Relaxed crystal structures

Ca3AgO4 (Pm-3m), relaxed in r2SCAN:
{"group": "Pm-3m", "cell": {"a": 4.743}, "sites": [["Ag", "1a", 0, 0, 0], ["Ca", "3c", 0, 0.5, 0.5], ["O", "1b", 0.5, 0.5, 0.5], ["O", "3d", 0.5, 0, 0]]}

CaMg4Ag2 (P42/mnm), relaxed in r2SCAN:
{"group": "P4_2/mnm", "cell": {"a": 8.252, "c": 4.649}, "sites": [["Ca", "2a", 0, 0, 0], ["Mg", "8i", 0.1561, 0.5926, 0], ["Ag", "4f", 0.2742, 0.2742, 0]]}

Pr5Os2Ag (I4/mcm), relaxed in r2SCAN:
{"group": "I4/mcm", "cell": {"a": 8.027, "c": 13.764}, "sites": [["Pr", "4c", 0, 0, 0], ["Pr", "16l", 0.1599, 0.6599, 0.1323], ["Os", "8h", 0.3613, 0.8613, 0], ["Ag", "4a", 0, 0, 0.25]]}

Pr5Os2Ag (I4/mcm), relaxed in PBEsol:
{"group": "I4/mcm", "cell": {"a": 7.91, "c": 13.583}, "sites": [["Pr", "4c", 0, 0, 0], ["Pr", "16l", 0.161, 0.661, 0.1348], ["Os", "8h", 0.3637, 0.8637, 0], ["Ag", "4a", 0, 0, 0.25]]}

Tb4IrAg (F-43m), relaxed in r2SCAN:
{"group": "F-43m", "cell": {"a": 13.491}, "sites": [["Tb", "16e", 0.1013, 0.1013, 0.1013], ["Tb", "24f", 0.3126, 0, 0], ["Tb", "24g", 0.5608, 0.25, 0.25], ["Ir", "16e", 0.8922, 0.8922, 0.8922], ["Ag", "16e", 0.331, 0.331, 0.331]]}

Mg4Ag2In5 (P2/m), relaxed in r2SCAN:
{"group": "P2/m", "cell": {"a": 7.763, "b": 3.225, "c": 9.58, "beta": 92.61}, "sites": [["Mg", "2m", 0.2727, 0, 0.5781], ["Mg", "2m", 0.2973, 0, 0.1358], ["Ag", "2n", 0.4173, 0.5, 0.3657], ["In", "1b", 0, 0.5, 0], ["In", "2n", 0.0423, 0.5, 0.3298], ["In", "2n", 0.3533, 0.5, 0.8626]]}

Ca2AgIn (Pmma), relaxed in r2SCAN:
{"group": "Pmma", "cell": {"a": 5.317, "b": 3.751, "c": 10.674}, "sites": [["Ca", "2e", 0.25, 0, 0.122], ["Ca", "2e", 0.25, 0, 0.6406], ["Ag", "2f", 0.25, 0.5, 0.8827], ["In", "2f", 0.25, 0.5, 0.3862]]}

Ca2AgIn (Fm-3m), relaxed in r2SCAN:
{"group": "Fm-3m", "cell": {"a": 7.533}, "sites": [["Ca", "8c", 0.25, 0.25, 0.25], ["Ag", "4a", 0, 0, 0], ["In", "4b", 0.5, 0.5, 0.5]]}

CaMg4Ag2 (I4/mmm), relaxed in r2SCAN:
{"group": "I4/mmm", "cell": {"a": 7.283, "c": 5.724}, "sites": [["Ca", "2a", 0, 0, 0], ["Ag", "4d", 0, 0.5, 0.25], ["Mg", "8h", 0.3035, 0.3035, 0]]}
